Relaxed structures: Fm-3m LiCl(100) on P63mc InN(10-10)

5 cells of LiCl(100) on 3 of InN(10-10), with [011] along [1-210]; the film is strained by −1.5% and −4.5% in the plane and +2.3% along its normal. The learned potential PET-MAD placed the film on the substrate, for up to three pairs of terminations. DFT then relaxed up to 6 Å on each side of the interface, with the rest of the substrate held and the rest of the film rigid, and the same atoms of each slab alone.

The strained slab of Fm-3m LiCl(100) alone (40 Cl and 40 Li atoms), relaxed in r2SCAN+rVV10:
80
Lattice="3.5404 0 0 0 17.1691 0 0 0 32" pbc="T T F"
Cl 3.467 0.727 6.89
Cl 3.471 4.159 6.881
Cl 3.471 7.592 6.886
Cl 3.47 11.03 6.887
Cl 3.473 14.464 6.885
Li 1.695 2.443 7.089
Li 1.7 5.874 7.083
Li 1.699 9.314 7.088
Li 1.7 12.755 7.086
Li 1.694 16.179 7.088
Li 3.468 4.165 9.447
Li 3.468 7.599 9.447
Li 3.468 11.031 9.446
Li 3.468 0.733 9.454
Cl 1.699 2.447 9.537
Cl 1.699 5.879 9.535
Cl 1.7 9.313 9.535
Cl 1.699 12.747 9.538
Li 3.469 14.466 9.459
Cl 1.7 16.182 9.539
Cl 3.468 0.73 12.11
Li 1.698 2.447 12.11
Cl 3.468 4.164 12.11
Li 1.698 5.881 12.11
Cl 3.468 7.598 12.11
Li 1.698 9.315 12.11
Cl 3.468 11.032 12.11
Li 1.698 12.749 12.11
Cl 3.468 14.466 12.11
Li 1.698 16.183 12.11
Li 3.468 0.73 14.708
Cl 1.698 2.447 14.708
Li 3.468 4.164 14.708
Cl 1.698 5.881 14.708
Li 3.468 7.598 14.708
Cl 1.698 9.315 14.708
Li 3.468 11.032 14.708
Cl 1.698 12.749 14.708
Li 3.468 14.466 14.708
Cl 1.698 16.183 14.708
Cl 3.468 0.73 17.307
Li 1.698 2.447 17.307
Cl 3.468 4.164 17.307
Li 1.698 5.881 17.307
Cl 3.468 7.598 17.307
Li 1.698 9.315 17.307
Cl 3.468 11.032 17.307
Li 1.698 12.749 17.307
Cl 3.468 14.466 17.307
Li 1.698 16.183 17.307
Li 3.468 0.73 19.906
Cl 1.698 2.447 19.906
Li 3.468 4.164 19.906
Cl 1.698 5.881 19.906
Li 3.468 7.598 19.906
Cl 1.698 9.315 19.906
Li 3.468 11.032 19.906
Cl 1.698 12.749 19.906
Li 3.468 14.466 19.906
Cl 1.698 16.183 19.906
Cl 3.469 0.729 22.474
Li 1.703 2.45 22.542
Cl 3.469 4.162 22.474
Li 1.703 5.884 22.542
Cl 3.469 7.596 22.474
Li 1.703 9.318 22.542
Cl 3.469 11.03 22.474
Li 1.703 12.752 22.542
Cl 3.469 14.464 22.474
Li 1.703 16.186 22.542
Li 3.47 0.731 24.93
Li 3.47 4.165 24.93
Li 3.47 7.598 24.93
Li 3.47 11.032 24.93
Li 3.47 14.466 24.93
Cl 1.7 2.444 25.119
Cl 1.7 5.878 25.119
Cl 1.7 9.312 25.119
Cl 1.7 12.746 25.119
Cl 1.7 16.18 25.119
